Relaxed structures from a DFT study of SiMe3(NMe2) adsorbed on bare C54-TiSi2(001)

They can include metastable forms and reference structures, such as a clean host or a free molecule. Learned potentials proposed many of the starting structures, and made any amorphous part.

A slab (5 C, 15 H, 1 N, 65 Si and 32 Ti atoms), relaxed in r2SCAN+rVV10 with the first 48 atoms held:
118
Lattice="12.5473 0 0 -1.763 12.492 0 0 0 27" pbc="T T F"
Si 4.962 0.254 5
Ti 2.242 0.781 5
Si 12.07 1.307 5
Si 9.447 1.816 5
Ti 6.727 2.342 5
Si 4.008 2.869 5
Si 1.384 3.377 5
Ti 11.212 3.904 5
Si 8.493 4.43 5
Si 5.869 4.939 5
Ti 3.15 5.465 5
Si 0.43 5.992 5
Si 10.354 6.5 5
Ti 7.635 7.027 5
Si 4.915 7.553 5
Si 2.292 8.062 5
Ti -0.428 8.588 5
Si 9.4 9.115 5
Si 6.776 9.623 5
Ti 4.057 10.15 5
Si 1.337 10.676 5
Si -1.286 11.184 5
Ti 8.542 11.711 5
Si 5.822 12.238 5
Ti 0 0 7.127
Si 9.828 0.527 7.127
Si 7.204 1.035 7.127
Ti 4.485 1.562 7.127
Si 1.765 2.088 7.127
Si 11.689 2.596 7.127
Ti 8.97 3.123 7.127
Si 6.25 3.65 7.127
Si 3.627 4.158 7.127
Ti 0.907 4.684 7.127
Si 10.735 5.211 7.127
Si 8.112 5.719 7.127
Ti 5.392 6.246 7.127
Si 2.673 6.773 7.127
Si 0.049 7.281 7.127
Ti 9.877 7.808 7.127
Si 7.157 8.334 7.127
Si 4.534 8.842 7.127
Ti 1.815 9.369 7.127
Si -0.905 9.896 7.127
Si 9.019 10.404 7.127
Ti 6.299 10.931 7.127
Si 3.58 11.457 7.127
Si 0.956 11.965 7.127
Si 0.894 1.091 9.233
Ti 2.701 3.123 9.243
Ti 11.656 6.247 9.242
Si 0.913 8.284 9.241
Ti 8.08 9.371 9.245
Si 3.544 0.574 9.307
Ti 10.753 1.564 9.328
Si 8.056 2.054 9.264
Si 5.432 2.543 9.29
Si -0.037 3.702 9.285
Si 9.878 4.188 9.263
Si 4.483 5.176 9.261
Si 1.851 5.665 9.283
Si 8.93 6.834 9.296
Si 6.303 7.315 9.26
Ti 3.607 7.808 9.344
Si 5.35 9.95 9.289
Si 2.725 10.436 9.274
Ti 0.034 10.93 9.335
Si 9.889 11.401 9.294
Si 7.252 11.913 9.287
Ti 4.508 12.49 9.25
Ti 7.181 4.686 9.355
Si 10.806 8.825 9.355
Si 0.519 9.364 11.331
Si -0.5 12.481 11.305
Si 11.268 0.092 11.369
Ti 8.598 0.732 11.393
Ti 0.368 2.391 11.387
Si 10.235 3.065 11.398
Si 7.72 3.163 11.401
Ti 5.022 3.855 11.384
Si -0.462 5.034 11.448
Ti 9.342 5.511 11.383
Si 6.638 6.211 11.398
Si 4.125 6.286 11.397
Ti 1.434 6.964 11.383
Ti 5.752 8.63 11.386
Si 3.056 9.293 11.4
Si 7.624 10.575 11.431
Ti 2.167 11.742 11.421
Si 5.846 1.177 11.474
Si 3.1 1.956 11.472
Si 2.273 4.315 11.456
Si 11.25 7.39 11.466
Si 8.569 8.201 11.468
Si 4.915 11.306 11.476
Ti 10.455 10.171 11.606
H 1.324 10.581 13.627
H 1.294 12.392 13.6
H 12.374 0.955 13.883
H 10.487 8.245 14.071
N 10.766 10.347 14.07
H 8.712 9.859 14.244
C 1.107 11.489 14.202
H 9.047 11.592 14.233
H -0.382 8.754 14.269
C 11.134 8.986 14.543
C 9.401 10.628 14.597
C 0.381 0.764 14.806
H 1.185 1.503 14.877
Si -0.653 11.537 14.868
H 1.814 11.516 15.037
H 12.245 0.93 15.643
H 11.021 8.901 15.629
H 9.389 10.626 15.695
C -0.492 11.077 16.68
H 0.097 10.172 16.836
H -1.448 10.957 17.193
H 0.037 11.897 17.175

A slab (5 C, 15 H, 1 N, 65 Si and 32 Ti atoms), relaxed in r2SCAN+rVV10 with the first 48 atoms held:
118
Lattice="12.5473 0 0 -1.763 12.492 0 0 0 27" pbc="T T F"
Si 4.962 0.254 5
Ti 2.242 0.781 5
Si 12.07 1.307 5
Si 9.447 1.816 5
Ti 6.727 2.342 5
Si 4.008 2.869 5
Si 1.384 3.377 5
Ti 11.212 3.904 5
Si 8.493 4.43 5
Si 5.869 4.939 5
Ti 3.15 5.465 5
Si 0.43 5.992 5
Si 10.354 6.5 5
Ti 7.635 7.027 5
Si 4.915 7.553 5
Si 2.292 8.062 5
Ti -0.428 8.588 5
Si 9.4 9.115 5
Si 6.776 9.623 5
Ti 4.057 10.15 5
Si 1.337 10.676 5
Si -1.286 11.184 5
Ti 8.542 11.711 5
Si 5.822 12.238 5
Ti 0 0 7.127
Si 9.828 0.527 7.127
Si 7.204 1.035 7.127
Ti 4.485 1.562 7.127
Si 1.765 2.088 7.127
Si 11.689 2.596 7.127
Ti 8.97 3.123 7.127
Si 6.25 3.65 7.127
Si 3.627 4.158 7.127
Ti 0.907 4.684 7.127
Si 10.735 5.211 7.127
Si 8.112 5.719 7.127
Ti 5.392 6.246 7.127
Si 2.673 6.773 7.127
Si 0.049 7.281 7.127
Ti 9.877 7.808 7.127
Si 7.157 8.334 7.127
Si 4.534 8.842 7.127
Ti 1.815 9.369 7.127
Si -0.905 9.896 7.127
Si 9.019 10.404 7.127
Ti 6.299 10.931 7.127
Si 3.58 11.457 7.127
Si 0.956 11.965 7.127
Ti 6.276 0 9.248
Ti 2.708 3.12 9.242
Si 9.876 4.205 9.241
Ti -0.87 6.242 9.243
Ti 8.088 9.369 9.248
Si 9.89 11.41 9.243
Si 3.532 0.583 9.299
Si 0.893 1.101 9.29
Ti 10.751 1.557 9.34
Si 8.06 2.055 9.27
Si 5.436 2.541 9.289
Si -0.021 3.671 9.349
Ti 7.183 4.683 9.344
Si 4.488 5.177 9.262
Si 1.855 5.664 9.282
Si 8.936 6.825 9.29
Si 6.304 7.316 9.261
Si 0.909 8.305 9.264
Si 10.824 8.788 9.285
Si 5.355 9.949 9.291
Si 2.727 10.44 9.262
Ti 0.029 10.932 9.331
Si 7.243 11.914 9.297
Ti 3.607 7.806 9.354
Si 11.302 0.013 11.339
Si 10.246 3.107 11.324
Ti 8.617 0.74 11.4
Si 7.718 3.184 11.401
Ti 5.034 3.857 11.384
Si 2.253 4.329 11.426
Ti 9.35 5.515 11.387
Si 6.67 6.206 11.395
Si 4.16 6.287 11.405
Ti 1.453 6.982 11.378
Si 11.255 7.449 11.448
Ti 5.765 8.637 11.387
Si 3.066 9.33 11.394
Si 0.554 9.425 11.4
Ti 10.426 10.097 11.383
Ti 2.187 11.758 11.393
Si -0.48 12.424 11.365
Si 5.867 1.18 11.474
Si 3.12 1.951 11.471
Si -0.447 5.082 11.461
Si 8.513 8.189 11.471
Si 7.69 10.546 11.478
Si 4.939 11.312 11.47
Ti 0.343 2.376 11.609
H 9.171 1.677 13.518
H 10.201 0.25 13.922
H 10.632 4.66 13.95
H 1.773 1.005 14.064
N 0.112 2.321 14.101
H 0.215 0.202 14.289
C 9.776 1.183 14.296
H 1.944 3.371 14.255
H 0.514 4.408 14.256
C 0.801 1.082 14.554
C 0.92 3.464 14.617
Si 11.046 2.404 14.942
C 10.399 4.152 14.889
H 9.312 4.138 15.007
H 9.093 0.934 15.114
H 0.963 1.096 15.637
H 0.941 3.472 15.715
H 10.816 4.751 15.702
C 11.289 1.94 16.744
H 11.464 0.872 16.884
H 12.096 2.485 17.237
H 10.364 2.189 17.272

A slab (5 C, 15 H, 1 N, 65 Si and 32 Ti atoms), relaxed in r2SCAN+rVV10 with the first 48 atoms held:
118
Lattice="12.5473 0 0 -1.763 12.492 0 0 0 27" pbc="T T F"
Si 4.962 0.254 5
Ti 2.242 0.781 5
Si 12.07 1.307 5
Si 9.447 1.816 5
Ti 6.727 2.342 5
Si 4.008 2.869 5
Si 1.384 3.377 5
Ti 11.212 3.904 5
Si 8.493 4.43 5
Si 5.869 4.939 5
Ti 3.15 5.465 5
Si 0.43 5.992 5
Si 10.354 6.5 5
Ti 7.635 7.027 5
Si 4.915 7.553 5
Si 2.292 8.062 5
Ti -0.428 8.588 5
Si 9.4 9.115 5
Si 6.776 9.623 5
Ti 4.057 10.15 5
Si 1.337 10.676 5
Si -1.286 11.184 5
Ti 8.542 11.711 5
Si 5.822 12.238 5
Ti 0 0 7.127
Si 9.828 0.527 7.127
Si 7.204 1.035 7.127
Ti 4.485 1.562 7.127
Si 1.765 2.088 7.127
Si 11.689 2.596 7.127
Ti 8.97 3.123 7.127
Si 6.25 3.65 7.127
Si 3.627 4.158 7.127
Ti 0.907 4.684 7.127
Si 10.735 5.211 7.127
Si 8.112 5.719 7.127
Ti 5.392 6.246 7.127
Si 2.673 6.773 7.127
Si 0.049 7.281 7.127
Ti 9.877 7.808 7.127
Si 7.157 8.334 7.127
Si 4.534 8.842 7.127
Ti 1.815 9.369 7.127
Si -0.905 9.896 7.127
Si 9.019 10.404 7.127
Ti 6.299 10.931 7.127
Si 3.58 11.457 7.127
Si 0.956 11.965 7.127
Ti 2.697 3.125 9.248
Ti -0.882 6.245 9.246
Ti 8.091 9.37 9.244
Ti 4.509 12.49 9.244
Si 3.539 0.58 9.291
Si 0.909 1.069 9.261
Ti 10.759 1.562 9.341
Si 8.068 2.049 9.251
Si 5.423 2.554 9.306
Si -0.042 3.703 9.291
Si 9.876 4.202 9.277
Ti 7.181 4.681 9.348
Si 4.487 5.17 9.274
Si 1.856 5.665 9.29
Si 8.941 6.813 9.316
Si 6.298 7.318 9.25
Ti 3.603 7.807 9.342
Si 0.906 8.303 9.26
Si 10.824 8.79 9.291
Si 5.356 9.948 9.288
Si 2.723 10.44 9.262
Ti 0.025 10.931 9.348
Si 9.875 11.422 9.263
Si 7.245 11.913 9.286
Si 11.282 0.047 11.396
Ti 8.601 0.73 11.386
Ti 0.351 2.382 11.391
Si 10.213 3.048 11.389
Si 7.687 3.137 11.365
Ti 5.001 3.852 11.442
Si 6.667 6.219 11.354
Si 4.141 6.311 11.391
Ti 1.467 6.991 11.388
Ti 5.761 8.636 11.386
Si 3.084 9.328 11.394
Si 0.569 9.416 11.395
Ti 10.416 10.102 11.39
Ti 2.184 11.762 11.39
Si -0.514 12.448 11.394
Si 5.862 1.167 11.459
Si 3.086 1.93 11.461
Si 2.244 4.304 11.464
Si -0.416 5.065 11.457
Ti 9.364 5.511 11.464
Si 11.273 7.446 11.455
Si 8.493 8.214 11.47
Si 7.662 10.567 11.459
Si 4.932 11.301 11.464
H 5.149 3.013 13.539
H 8.871 6.362 13.509
H 9.373 4.604 13.66
H 5.018 4.789 13.894
H 7.004 1.787 14.212
C 9.11 5.531 14.196
H 6.061 6.883 14.181
C 5.34 3.817 14.285
N 6.736 3.829 14.641
H 9.993 5.843 14.755
C 7.241 2.514 14.999
H 8.329 2.539 15.105
H 4.66 3.559 15.112
C 6.446 6.703 15.189
Si 7.576 5.223 15.252
H 6.995 7.598 15.492
H 6.815 2.139 15.941
H 5.592 6.59 15.863
C 8.142 4.926 17.01
H 8.852 4.1 17.082
H 8.638 5.817 17.402
H 7.297 4.699 17.665

A slab (5 C, 15 H, 1 N, 65 Si and 32 Ti atoms), relaxed in r2SCAN+rVV10 with the first 48 atoms held:
118
Lattice="12.5473 0 0 -1.763 12.492 0 0 0 27" pbc="T T F"
Si 4.962 0.254 5
Ti 2.242 0.781 5
Si 12.07 1.307 5
Si 9.447 1.816 5
Ti 6.727 2.342 5
Si 4.008 2.869 5
Si 1.384 3.377 5
Ti 11.212 3.904 5
Si 8.493 4.43 5
Si 5.869 4.939 5
Ti 3.15 5.465 5
Si 0.43 5.992 5
Si 10.354 6.5 5
Ti 7.635 7.027 5
Si 4.915 7.553 5
Si 2.292 8.062 5
Ti -0.428 8.588 5
Si 9.4 9.115 5
Si 6.776 9.623 5
Ti 4.057 10.15 5
Si 1.337 10.676 5
Si -1.286 11.184 5
Ti 8.542 11.711 5
Si 5.822 12.238 5
Ti 0 0 7.127
Si 9.828 0.527 7.127
Si 7.204 1.035 7.127
Ti 4.485 1.562 7.127
Si 1.765 2.088 7.127
Si 11.689 2.596 7.127
Ti 8.97 3.123 7.127
Si 6.25 3.65 7.127
Si 3.627 4.158 7.127
Ti 0.907 4.684 7.127
Si 10.735 5.211 7.127
Si 8.112 5.719 7.127
Ti 5.392 6.246 7.127
Si 2.673 6.773 7.127
Si 0.049 7.281 7.127
Ti 9.877 7.808 7.127
Si 7.157 8.334 7.127
Si 4.534 8.842 7.127
Ti 1.815 9.369 7.127
Si -0.905 9.896 7.127
Si 9.019 10.404 7.127
Ti 6.299 10.931 7.127
Si 3.58 11.457 7.127
Si 0.956 11.965 7.127
Ti 2.702 3.12 9.239
Si 9.939 4.141 9.243
Ti 7.184 4.69 9.246
Ti -0.843 6.222 9.239
Si 8.945 6.778 9.248
Si 2.733 10.413 9.246
Si 9.961 11.411 9.249
Si 7.095 12.046 9.229
Ti 6.261 0 9.257
Si 3.526 0.558 9.261
Si 0.891 1.125 9.308
Ti 10.749 1.551 9.326
Si 8.029 2.147 9.258
Si 5.417 2.545 9.261
Si -0.003 3.641 9.348
Si 4.497 5.152 9.268
Si 1.879 5.677 9.269
Si 6.35 7.259 9.313
Si 0.924 8.301 9.258
Si 10.825 8.761 9.299
Ti 0.014 10.925 9.341
Ti 3.641 7.781 9.352
Ti 8.081 9.395 9.392
Si 5.358 9.952 9.356
Si 8.538 11.855 11.107
Si 3.164 1.787 11.348
Si 10.242 2.983 11.338
Si -0.834 12.398 11.334
Ti 8.298 0.901 11.381
Si 7.749 3.515 11.434
Ti 5.057 3.771 11.373
Si 2.315 4.442 11.381
Si -0.372 5.032 11.436
Ti 9.505 5.463 11.374
Si 4.212 6.22 11.426
Ti 1.493 6.999 11.371
Si 8.788 7.877 11.415
Ti 5.728 8.544 11.411
Si 3.087 9.336 11.373
Si 0.554 9.403 11.382
Ti 10.408 10.065 11.414
Ti 2.061 11.693 11.354
Si 5.609 1.062 11.491
Si 6.791 5.956 11.458
Si 11.343 7.439 11.454
Si 4.828 11.267 11.544
Ti 0.592 2.458 11.666
Si 7.827 9.836 12.161
H 0.707 11.838 13.67
H 9.852 12.133 13.812
H 10.977 2.007 14.063
N 0.528 2.376 14.068
H 11.435 3.717 14.084
H 1.169 4.397 14.09
H 3.34 0.823 14.159
H 2.454 3.222 14.391
C 2.599 0.085 14.47
C 11.684 2.728 14.471
C 1.408 3.458 14.591
C 10.319 12.122 14.797
Si 0.95 0.831 14.954
H 10.688 11.106 14.971
H 1.234 12.05 15.343
H 9.547 12.32 15.545
H 11.579 2.752 15.563
H 1.263 3.593 15.668
C 1.135 1.246 16.776
H 2.061 1.78 16.996
H 0.304 1.817 17.194
H 1.173 0.296 17.318

A slab (64 Si and 32 Ti atoms), relaxed in r2SCAN+rVV10 with the first 48 atoms held:
96
Lattice="12.5473 0 0 -1.763 12.492 0 0 0 23" pbc="T T F"
Si 4.962 0.254 5
Ti 2.242 0.781 5
Si 12.07 1.307 5
Si 9.447 1.816 5
Ti 6.727 2.342 5
Si 4.008 2.869 5
Si 1.384 3.377 5
Ti 11.212 3.904 5
Si 8.493 4.43 5
Si 5.869 4.939 5
Ti 3.15 5.465 5
Si 0.43 5.992 5
Si 10.354 6.5 5
Ti 7.635 7.027 5
Si 4.915 7.553 5
Si 2.292 8.062 5
Ti -0.428 8.588 5
Si 9.4 9.115 5
Si 6.776 9.623 5
Ti 4.057 10.15 5
Si 1.337 10.676 5
Si -1.286 11.184 5
Ti 8.542 11.711 5
Si 5.822 12.238 5
Ti 0 0 7.127
Si 9.828 0.527 7.127
Si 7.204 1.035 7.127
Ti 4.485 1.562 7.127
Si 1.765 2.088 7.127
Si 11.689 2.596 7.127
Ti 8.97 3.123 7.127
Si 6.25 3.65 7.127
Si 3.627 4.158 7.127
Ti 0.907 4.684 7.127
Si 10.735 5.211 7.127
Si 8.112 5.719 7.127
Ti 5.392 6.246 7.127
Si 2.673 6.773 7.127
Si 0.049 7.281 7.127
Ti 9.877 7.808 7.127
Si 7.157 8.334 7.127
Si 4.534 8.842 7.127
Ti 1.815 9.369 7.127
Si -0.905 9.896 7.127
Si 9.019 10.404 7.127
Ti 6.299 10.931 7.127
Si 3.58 11.457 7.127
Si 0.956 11.965 7.127
Ti 6.252 0.012 9.247
Si 8.059 2.081 9.245
Ti 2.687 3.125 9.245
Ti -0.853 6.223 9.232
Si 8.954 6.787 9.248
Si 2.709 10.44 9.249
Si 9.981 11.354 9.21
Si 7.117 12.011 9.234
Si 3.511 0.592 9.285
Si 0.936 1.063 9.285
Ti 10.788 1.527 9.349
Si 5.418 2.546 9.268
Si -0.016 3.67 9.297
Si 9.918 4.128 9.256
Ti 7.188 4.69 9.325
Si 4.499 5.17 9.254
Si 1.873 5.669 9.293
Si 6.31 7.314 9.274
Ti 3.612 7.804 9.342
Si 0.916 8.3 9.265
Si 10.84 8.747 9.29
Si 5.358 9.967 9.339
Ti 8.09 9.397 9.38
Ti 0.013 10.93 9.366
Si 8.684 11.906 11.12
Ti 9.4 5.433 11.349
Ti 2.061 11.742 11.346
Ti 8.358 0.776 11.392
Si 5.628 1.167 11.43
Ti 0.553 2.469 11.441
Si 10.309 2.996 11.377
Si 7.797 3.248 11.355
Ti 5.095 3.846 11.363
Si -0.444 5.042 11.446
Si 4.129 6.245 11.392
Si 6.66 6.172 11.401
Ti 1.459 6.979 11.389
Si 8.689 7.88 11.412
Ti 5.725 8.611 11.401
Si 0.586 9.412 11.386
Si 3.09 9.37 11.38
Ti 10.389 9.992 11.423
Si -1.138 12.384 11.371
Si 3.187 1.936 11.472
Si 2.396 4.335 11.473
Si 11.288 7.391 11.462
Si 4.757 11.334 11.543
Si 7.809 9.932 12.119

A slab (5 C, 15 H, 1 N, 65 Si and 32 Ti atoms), relaxed in rev-vdW-DF2 with the first 48 atoms held:
118
Lattice="12.6175 0 0 -1.7729 12.5619 0 0 0 27.1512" pbc="T T F"
Si 4.99 0.255 5.028
Ti 2.255 0.785 5.028
Si 12.138 1.314 5.028
Si 9.5 1.826 5.028
Ti 6.765 2.355 5.028
Si 4.03 2.885 5.028
Si 1.392 3.396 5.028
Ti 11.275 3.926 5.028
Si 8.541 4.455 5.028
Si 5.902 4.967 5.028
Ti 3.168 5.496 5.028
Si 0.432 6.026 5.028
Si 10.412 6.536 5.028
Ti 7.678 7.066 5.028
Si 4.942 7.595 5.028
Si 2.305 8.107 5.028
Ti -0.43 8.636 5.028
Si 9.453 9.166 5.028
Si 6.814 9.677 5.028
Ti 4.08 10.207 5.028
Si 1.344 10.736 5.028
Si -1.293 11.247 5.028
Ti 8.59 11.777 5.028
Si 5.855 12.306 5.028
Ti 0 0 7.167
Si 9.883 0.53 7.167
Si 7.244 1.041 7.167
Ti 4.51 1.571 7.167
Si 1.775 2.1 7.167
Si 11.755 2.611 7.167
Ti 9.02 3.141 7.167
Si 6.285 3.67 7.167
Si 3.647 4.181 7.167
Ti 0.912 4.71 7.167
Si 10.795 5.24 7.167
Si 8.157 5.751 7.167
Ti 5.422 6.281 7.167
Si 2.688 6.811 7.167
Si 0.049 7.322 7.167
Ti 9.932 7.852 7.167
Si 7.197 8.381 7.167
Si 4.559 8.892 7.167
Ti 1.825 9.421 7.167
Si -0.91 9.951 7.167
Si 9.069 10.462 7.167
Ti 6.334 10.992 7.167
Si 3.6 11.521 7.167
Si 0.961 12.032 7.167
Ti 6.296 0.004 9.303
Si 3.539 0.575 9.317
Si 8.095 2.123 9.298
Si 5.44 2.555 9.316
Ti 2.718 3.141 9.283
Si 9.982 4.156 9.292
Ti 7.223 4.719 9.348
Si 4.53 5.201 9.308
Si 1.868 5.708 9.327
Ti -0.854 6.255 9.293
Si 9.005 6.822 9.3
Si 6.356 7.338 9.333
Si 0.928 8.358 9.315
Si 10.889 8.805 9.338
Si 2.738 10.481 9.3
Si 10.035 11.453 9.282
Si 7.149 12.079 9.291
Si 0.9 1.121 9.366
Ti 10.826 1.55 9.367
Si 0.007 3.662 9.404
Ti 3.642 7.837 9.391
Ti 8.136 9.439 9.43
Si 5.401 10.012 9.396
Ti 0.021 10.991 9.394
Si 8.692 11.989 11.19
Ti 8.383 0.839 11.436
Si 3.185 1.852 11.438
Si 10.339 2.987 11.399
Si 7.802 3.355 11.433
Ti 5.08 3.842 11.412
Ti 9.496 5.464 11.403
Ti 1.468 7.036 11.429
Si 3.121 9.395 11.447
Ti 2.098 11.785 11.406
Si -0.873 12.441 11.409
Si 5.667 1.139 11.516
Si 2.325 4.428 11.458
Si -0.411 5.057 11.517
Si 6.735 6.144 11.475
Si 4.159 6.283 11.472
Si 11.375 7.478 11.517
Si 8.812 7.92 11.494
Ti 5.754 8.619 11.46
Si 0.579 9.49 11.454
Ti 10.455 10.097 11.457
Si 4.872 11.363 11.604
Ti 0.585 2.454 11.721
Si 7.844 9.948 12.165
H 0.766 11.968 13.718
H 9.997 12.08 13.89
H 11.017 1.909 14.106
N 0.491 2.367 14.139
H 11.408 3.65 14.126
H 1.053 4.423 14.143
H 3.376 0.904 14.248
C 2.649 0.134 14.543
C 11.695 2.665 14.524
H 2.39 3.293 14.468
C 1.326 3.491 14.66
C 10.441 12.128 14.894
Si 0.972 0.83 15.037
H 10.851 11.13 15.121
H 1.286 12.154 15.412
H 11.571 2.691 15.623
H 9.637 12.326 15.619
H 1.167 3.635 15.743
C 1.141 1.264 16.865
H 2.048 1.847 17.083
H 0.277 1.804 17.278
H 1.223 0.315 17.419

A slab (5 C, 15 H, 1 N, 65 Si and 32 Ti atoms), relaxed in vdW-DF2 with the first 48 atoms held:
118
Lattice="12.8861 0 0 -1.8106 12.8293 0 0 0 27.729" pbc="T T F"
Si 5.096 0.261 5.135
Ti 2.303 0.802 5.135
Si 12.396 1.342 5.135
Si 9.702 1.865 5.135
Ti 6.909 2.405 5.135
Si 4.116 2.946 5.135
Si 1.421 3.468 5.135
Ti 11.515 4.009 5.135
Si 8.722 4.55 5.135
Si 6.028 5.072 5.135
Ti 3.235 5.613 5.135
Si 0.442 6.154 5.135
Si 10.634 6.676 5.135
Ti 7.841 7.217 5.135
Si 5.048 7.757 5.135
Si 2.354 8.28 5.135
Ti -0.44 8.82 5.135
Si 9.654 9.361 5.135
Si 6.959 9.883 5.135
Ti 4.166 10.424 5.135
Si 1.373 10.964 5.135
Si -1.321 11.486 5.135
Ti 8.773 12.027 5.135
Si 5.979 12.568 5.135
Ti 0 0 7.319
Si 10.093 0.541 7.319
Si 7.399 1.063 7.319
Ti 4.606 1.604 7.319
Si 1.813 2.144 7.319
Si 12.005 2.666 7.319
Ti 9.212 3.207 7.319
Si 6.419 3.749 7.319
Si 3.725 4.27 7.319
Ti 0.931 4.811 7.319
Si 11.025 5.352 7.319
Si 8.331 5.873 7.319
Ti 5.538 6.415 7.319
Si 2.745 6.956 7.319
Si 0.05 7.478 7.319
Ti 10.144 8.019 7.319
Si 7.35 8.559 7.319
Si 4.656 9.081 7.319
Ti 1.864 9.622 7.319
Si -0.929 10.163 7.319
Si 9.262 10.685 7.319
Ti 6.469 11.226 7.319
Si 3.677 11.766 7.319
Si 0.982 12.288 7.319
Si 8.196 2.168 9.441
Si 7.267 12.345 9.45
Si 3.628 0.554 9.472
Ti 10.979 1.628 9.508
Si 5.592 2.691 9.491
Ti 2.813 3.2 9.522
Si 10.245 4.239 9.504
Si 4.66 5.35 9.548
Si 1.889 5.821 9.467
Ti -0.863 6.383 9.524
Si 9.179 7.012 9.5
Si 6.527 7.448 9.536
Ti 3.715 7.988 9.545
Si 0.941 8.588 9.465
Si 11.096 9.039 9.502
Si 2.811 10.663 9.466
Ti -0.014 11.245 9.545
Si 10.183 11.784 9.49
Ti 4.607 12.804 9.533
Si 0.905 1.163 9.612
Si -0.004 3.625 9.619
Ti 7.425 4.808 9.641
Ti 8.306 9.639 9.597
Si 5.516 10.211 9.557
Si 8.708 12.221 11.425
Ti 8.37 0.819 11.548
Ti 1.432 7.219 11.523
Si 3.558 1.675 11.639
Si 9.413 3.136 11.61
Ti 5.011 3.905 11.635
Ti 9.817 5.669 11.624
Ti 5.86 8.793 11.649
Si 3.093 9.498 11.621
Ti 10.688 10.436 11.606
Ti 2.116 11.937 11.567
Si -0.402 4.843 11.68
Si 2.307 4.811 11.701
Si 4.219 6.449 11.728
Si 11.656 7.858 11.67
Si 9.22 8.169 11.742
Si 0.555 9.697 11.669
Si -0.715 12.742 11.675
Si 4.882 11.326 11.849
Si 7.209 6.564 11.875
Ti 1.077 2.56 12.025
Si 5.867 0.69 12.283
Si 7.505 4.329 12.532
Si 8.062 10.081 12.464
H 11.6 2.19 13.841
H 12.449 0.71 14.309
H 1.322 12.738 14.255
H -0.319 4.356 14.409
N 0.748 2.499 14.461
H 3.953 2.947 14.547
C 12.312 1.762 14.553
H 1.393 4.52 14.812
H -0.251 12.176 14.844
C 0.504 3.911 14.965
C 0.624 12.779 15.094
Si 2.018 1.727 15.571
H 11.877 1.853 15.555
C 3.566 2.804 15.559
H 3.4 3.788 16.004
H 0.239 3.91 16.028
H 1.117 12.312 15.954
H 4.35 2.306 16.14
C 1.315 1.661 17.334
H 0.438 1.012 17.406
H 1.046 2.64 17.736
H 2.082 1.24 17.991

A slab (5 C, 15 H, 1 N, 65 Si and 32 Ti atoms), relaxed in optB88-vdW with the first 48 atoms held:
118
Lattice="12.6778 0 0 -1.7814 12.6219 0 0 0 27.2808" pbc="T T F"
Si 5.014 0.257 5.052
Ti 2.265 0.789 5.052
Si 12.195 1.321 5.052
Si 9.545 1.835 5.052
Ti 6.797 2.366 5.052
Si 4.05 2.899 5.052
Si 1.398 3.412 5.052
Ti 11.329 3.945 5.052
Si 8.581 4.476 5.052
Si 5.93 4.99 5.052
Ti 3.183 5.522 5.052
Si 0.434 6.054 5.052
Si 10.462 6.568 5.052
Ti 7.714 7.1 5.052
Si 4.966 7.632 5.052
Si 2.316 8.146 5.052
Ti -0.433 8.677 5.052
Si 9.498 9.21 5.052
Si 6.847 9.723 5.052
Ti 4.099 10.256 5.052
Si 1.351 10.787 5.052
Si -1.299 11.3 5.052
Ti 8.631 11.833 5.052
Si 5.883 12.365 5.052
Ti 0 0 7.201
Si 9.93 0.532 7.201
Si 7.279 1.046 7.201
Ti 4.532 1.578 7.201
Si 1.783 2.11 7.201
Si 11.811 2.623 7.201
Ti 9.063 3.156 7.201
Si 6.315 3.688 7.201
Si 3.665 4.201 7.201
Ti 0.916 4.733 7.201
Si 10.847 5.265 7.201
Si 8.196 5.779 7.201
Ti 5.448 6.311 7.201
Si 2.701 6.843 7.201
Si 0.049 7.357 7.201
Ti 9.98 7.889 7.201
Si 7.231 8.421 7.201
Si 4.581 8.934 7.201
Ti 1.834 9.466 7.201
Si -0.914 9.999 7.201
Si 9.113 10.512 7.201
Ti 6.364 11.045 7.201
Si 3.617 11.576 7.201
Si 0.966 12.089 7.201
Ti 6.325 0.004 9.342
Si 8.134 2.136 9.338
Si 5.467 2.559 9.345
Ti 2.735 3.154 9.317
Si 10.039 4.166 9.33
Si 4.56 5.226 9.348
Ti -0.853 6.284 9.327
Si 9.044 6.863 9.344
Si 2.747 10.531 9.337
Si 10.074 11.518 9.332
Si 7.179 12.138 9.327
Si 3.548 0.588 9.359
Si 0.9 1.133 9.411
Ti 10.88 1.558 9.4
Ti 7.261 4.745 9.402
Si 1.88 5.726 9.367
Si 6.389 7.38 9.376
Ti 3.662 7.873 9.438
Si 0.94 8.4 9.357
Si 10.943 8.842 9.378
Si 5.431 10.069 9.44
Ti 0.015 11.045 9.442
Si 0.013 3.678 9.451
Ti 8.178 9.478 9.476
Si 8.678 11.993 11.239
Si 10.389 2.992 11.447
Ti 5.138 3.849 11.432
Ti 9.549 5.482 11.43
Ti 2.082 11.837 11.432
Ti 8.403 0.837 11.468
Si 3.217 1.878 11.495
Si 7.874 3.361 11.485
Si 2.361 4.437 11.51
Si 6.761 6.218 11.526
Si 4.188 6.282 11.53
Ti 1.488 7.062 11.459
Ti 5.767 8.673 11.5
Si 0.601 9.517 11.509
Si 3.135 9.464 11.495
Ti 10.527 10.158 11.486
Si -0.908 12.526 11.46
Si 5.669 1.102 11.596
Si -0.415 5.093 11.565
Si 11.457 7.506 11.573
Si 8.94 7.947 11.563
Si 4.862 11.441 11.687
Ti 0.605 2.485 11.781
Si 7.915 9.93 12.252
H 0.729 12.078 13.797
H 10.018 12.229 13.946
H 11.075 2.016 14.181
N 0.498 2.426 14.212
H 11.503 3.743 14.185
H 1.102 4.469 14.207
H 3.354 0.928 14.357
H 2.413 3.319 14.539
C 2.615 0.167 14.631
C 11.765 2.759 14.591
C 1.358 3.54 14.728
C 10.446 12.268 14.954
Si 0.945 0.884 15.115
H 10.828 11.264 15.186
H 1.225 12.233 15.495
H 11.641 2.799 15.686
H 9.636 12.484 15.664
H 1.201 3.692 15.806
C 1.109 1.315 16.945
H 2.021 1.882 17.166
H 0.253 1.869 17.349
H 1.171 0.369 17.5

The free adsorbate (5 C, 15 H, 1 N and 1 Si atoms), relaxed in optB88-vdW:
22
pbc="F F F"
Si 0.439 0.266 -0.395
C 0.951 -0.818 -1.84
H 0.114 -0.989 -2.528
H 1.755 -0.327 -2.405
H 1.332 -1.794 -1.519
C 0.011 1.989 -1.004
H 0.846 2.392 -1.593
H -0.172 2.691 -0.182
H -0.878 1.976 -1.646
C 1.883 0.389 0.811
H 1.625 1.017 1.675
H 2.771 0.828 0.336
H 2.166 -0.6 1.193
C -1.027 -1.854 0.636
N -0.982 -0.43 0.341
C -1.756 0.344 1.301
H -0.476 -2.425 -0.119
H -2.068 -2.213 0.631
H -0.601 -2.1 1.629
H -1.748 1.407 1.039
H -1.379 0.243 2.337
H -2.806 0.009 1.302
